Relaxed surfaces of KCdAsO4 (Pnma)

Miller indices refer to the conventional cell with roughly a = 9.9 Å, b = 7.3 Å, c = 5.7 Å. A slab's termination, or an adsorbate's site, needn't be the most stable one. Unless it was free, the lattice is the bulk crystal's, which may come from another functional.

A (210) slab (12 As, 12 Cd, 12 K and 48 O atoms), relaxed in r2SCAN with the first 34 atoms held:
84
Lattice="5.5716 0 0 0 17.8738 0 0 0 27.7521" pbc="T T F"
O 0.145 8.665 11.681
O 2.641 17.602 11.681
Cd 0 6.326 11.844
Cd 2.786 15.263 11.844
O 5.427 3.987 12.007
O 2.931 12.924 12.007
K 2.701 3.95 12.065
K 0.084 12.887 12.065
O 4.519 1.657 13.106
O 3.838 10.594 13.106
O 1.733 6.085 13.169
O 1.053 15.022 13.169
As 5.387 3.06 13.45
As 2.97 11.997 13.45
O 4.159 7.345 13.736
O 4.199 16.282 13.736
Cd 2.786 0.552 13.876
Cd 0 9.489 13.876
O 1.373 2.696 14.017
O 1.413 11.633 14.017
As 2.601 6.981 14.302
As 0.184 15.918 14.302
O 4.519 3.956 14.583
O 1.733 8.384 14.646
O 3.838 12.893 14.583
O 1.053 17.321 14.646
O 2.641 6.054 15.745
K 5.487 6.091 15.687
O 0.145 14.991 15.745
K 2.87 15.028 15.687
Cd 2.786 3.715 15.908
Cd 0 12.652 15.908
O 2.931 1.376 16.071
O 5.427 10.313 16.071
K 2.417 15.052 7.648
O 3.082 6.152 7.752
K 0.294 6.813 7.771
O 5.248 15.449 7.81
Cd 5.256 17.372 8.744
O 4.075 13.238 8.857
O 1.856 17.418 9.011
O 3.734 3.8 9.13
O 1.088 8.774 9.109
As 3.07 5.376 9.209
As 5.147 14.465 9.24
O 4.122 0.979 9.691
Cd 0.109 3.42 9.847
O 1.455 5.191 9.814
O 4.257 10.079 9.781
O 1.11 14.053 9.758
Cd 2.94 11.769 9.997
As 2.541 0.573 10.185
As 0.242 9.629 10.234
O 3.926 6.218 10.423
O 4.429 15.565 10.357
O 1.521 1.859 10.486
O 1.119 10.996 10.747
K 2.914 8.469 11.346
K 5.489 17.672 11.825
K 2.704 10.243 15.927
K 0.128 1.572 16.406
O 3.905 16.919 17.005
O 1.14 3.823 17.329
O 4.307 8.182 17.266
O 1.643 12.35 17.395
As 3.028 0.412 17.518
As 5.327 9.468 17.567
Cd 0.154 16.146 17.755
O 4.24 4.85 17.938
Cd 2.894 6.621 17.905
O 3.896 13.863 17.995
O 1.471 17.836 17.971
O 1.336 9.063 18.061
As 0.284 4.666 18.544
As 2.362 13.45 18.512
O 3.873 1.267 18.643
O 0.948 6.241 18.622
O 4.641 10.497 18.741
O 1.289 14.677 18.895
Cd 2.471 10.543 19.008
O 2.462 12.466 19.942
K 3.08 3.228 19.981
O 0.296 3.889 20.001
K 5.203 12.863 20.104

A (010) slab (16 As, 16 Cd, 16 K and 64 O atoms), relaxed in r2SCAN with the first 52 atoms held:
112
Lattice="9.6608 0 0 0 11.1432 0 0 0 30.598" pbc="T T F"
O 6.075 1.053 12.053
O 1.245 1.733 12.053
O 6.075 6.624 12.053
O 1.245 7.305 12.053
O 8.259 0.145 13.419
As 6.544 0.184 13.419
As 1.714 2.601 13.419
O 3.429 2.641 13.419
K 8.191 2.87 13.419
O 1.041 4.159 13.419
O 5.871 4.199 13.419
K 3.361 5.487 13.419
O 8.259 5.716 13.419
As 6.544 5.756 13.419
As 1.714 8.173 13.419
O 3.429 8.212 13.419
K 8.191 8.442 13.419
O 1.041 9.73 13.419
O 5.871 9.77 13.419
K 3.361 11.059 13.419
O 6.075 1.053 14.786
O 1.245 1.733 14.786
O 6.075 6.624 14.786
O 1.245 7.305 14.786
Cd 0 0 15.299
Cd 4.83 2.786 15.299
Cd 0 5.572 15.299
Cd 4.83 8.357 15.299
O 8.416 3.838 15.813
O 3.585 4.519 15.813
O 8.416 9.41 15.813
O 3.585 10.09 15.813
K 6.3 0.084 17.179
O 3.79 1.373 17.179
O 8.62 1.413 17.179
K 1.47 2.701 17.179
O 6.232 2.931 17.179
As 7.947 2.97 17.179
O 1.401 5.427 17.179
As 3.116 5.387 17.179
K 6.3 5.656 17.179
O 3.79 6.944 17.179
O 8.62 6.985 17.179
K 1.47 8.273 17.179
O 6.232 8.502 17.179
As 7.947 8.542 17.179
O 1.401 10.998 17.179
As 3.116 10.959 17.179
O 8.416 3.838 18.545
O 3.585 4.519 18.545
O 8.416 9.41 18.545
O 3.585 10.09 18.545
O 3.128 9.673 8.18
O 7.958 9.827 8.18
O 8.807 2.568 8.33
O 3.976 5.789 8.33
Cd 9.174 0.391 8.434
Cd 4.344 7.967 8.434
O 3.514 1.132 9.139
O 8.344 7.225 9.139
K 5.933 0.276 9.44
K 1.103 8.081 9.44
K 1.659 2.828 9.533
K 6.49 5.529 9.533
As 7.734 8.727 9.474
As 2.903 10.773 9.474
O 6.353 2.908 9.735
O 1.523 5.449 9.735
O 6.018 8.659 9.659
O 1.188 10.841 9.659
As 8.021 2.689 9.847
As 3.191 5.669 9.847
O 8.355 1.144 10.457
O 3.525 7.214 10.457
O 8.571 3.93 10.839
O 3.741 4.427 10.839
O 8.363 9.344 10.911
O 3.532 10.157 10.911
Cd 5.039 2.911 11.621
Cd 0.209 5.446 11.621
Cd 4.903 8.517 11.679
Cd 0.072 10.984 11.679
Cd 4.619 2.59 18.824
Cd 9.449 5.767 18.824
Cd 5.05 8.467 19.2
Cd 0.219 11.033 19.2
O 6.296 1.628 19.895
O 1.354 1.786 19.886
O 6.184 6.571 19.886
O 1.466 6.729 19.895
O 1.091 9.494 20.559
O 5.921 10.006 20.559
O 3.695 2.867 20.849
O 8.526 5.49 20.849
O 8.392 0.196 20.871
As 6.716 0.28 20.873
K 8.645 2.831 20.887
K 3.815 5.527 20.887
As 1.885 8.077 20.873
O 3.562 8.161 20.871
As 2.145 2.238 21.32
As 6.976 6.12 21.32
Cd 5.522 2.754 22.003
O 1.313 3.596 21.966
O 6.144 4.762 21.966
Cd 0.691 5.604 22.003
O 6.231 0.805 22.448
O 1.401 7.553 22.448
O 2.379 1.082 22.465
O 7.21 7.275 22.465
K 8.83 9.274 22.486
K 3.999 10.226 22.486

A (011) slab (12 As, 12 Cd, 12 K and 48 O atoms), relaxed in r2SCAN with the first 34 atoms held:
84
Lattice="9.3583 0 0 0 9.6608 0 0 0 28.9896" pbc="T T F"
O 2.352 1.041 12.24
O 7.031 3.79 12.24
Cd 0 0 12.257
Cd 4.679 4.83 12.257
O 2.328 5.871 12.273
O 7.007 8.62 12.273
K 6.24 1.47 13.308
K 1.561 3.361 13.308
O 9.144 6.075 13.408
O 4.465 8.416 13.408
O 6.103 6.232 13.492
As 1.401 6.544 13.524
As 6.08 7.947 13.524
O 1.424 8.259 13.492
O 8.739 1.245 13.955
O 4.06 3.585 13.955
Cd 3.021 0 14.495
Cd 7.7 4.83 14.495
O 1.981 6.075 15.035
O 6.66 8.416 15.035
O 4.617 1.401 15.497
As 9.32 1.714 15.466
As 4.641 3.116 15.466
O 9.296 3.429 15.497
O 1.576 1.245 15.582
O 6.255 3.585 15.582
K 4.481 6.3 15.682
K 9.16 8.191 15.682
Cd 6.041 0 16.733
O 8.393 1.041 16.717
O 3.714 3.79 16.717
Cd 1.362 4.83 16.733
O 8.369 5.871 16.749
O 3.69 8.62 16.749
O 5.432 5.755 7.75
O 0.584 8.757 7.924
K 0.272 1.562 8.503
Cd 7.387 5.572 8.482
K 4.643 3.228 8.568
O 3.016 5.944 8.95
O 0.045 6.116 8.982
As 4.594 6.511 9.042
As 9.261 7.866 9.108
O 7.544 7.954 9.135
O 4.658 8.187 9.086
O 7.26 3.522 9.409
O 2.586 1.484 9.451
Cd 6.207 9.341 10.228
Cd 1.633 4.986 10.27
O 5.356 5.926 10.461
O 0.434 8.178 10.696
O 7.903 1.36 10.949
As 7.881 3.075 10.931
O 4.85 1.249 11.017
As 3.227 1.769 10.954
O 0.139 3.575 11.013
O 3.269 3.485 11.107
K 2.98 8.3 11.094
K 7.8 6.278 11.371
K 2.92 1.448 17.618
K 7.74 3.469 17.896
O 7.452 8.316 17.883
O 5.87 6.079 17.972
O 2.818 6.19 18.04
As 7.494 6.599 18.036
O 1.223 8.406 17.976
As 2.839 7.905 18.059
O 0.928 3.348 18.293
O 5.364 1.096 18.529
Cd 9.087 0.156 18.719
Cd 4.514 4.511 18.761
O 8.134 6.314 19.538
O 3.46 8.352 19.581
As 6.127 1.681 19.948
As 1.459 3.035 19.881
O 3.176 3.124 19.854
O 6.062 3.356 19.904
O 7.705 1.113 20.04
O 1.317 1.286 20.008
K 6.077 8.058 20.422
Cd 3.333 0.742 20.508
K 1.09 6.392 20.486
O 0.778 3.926 21.065
O 5.288 0.925 21.24
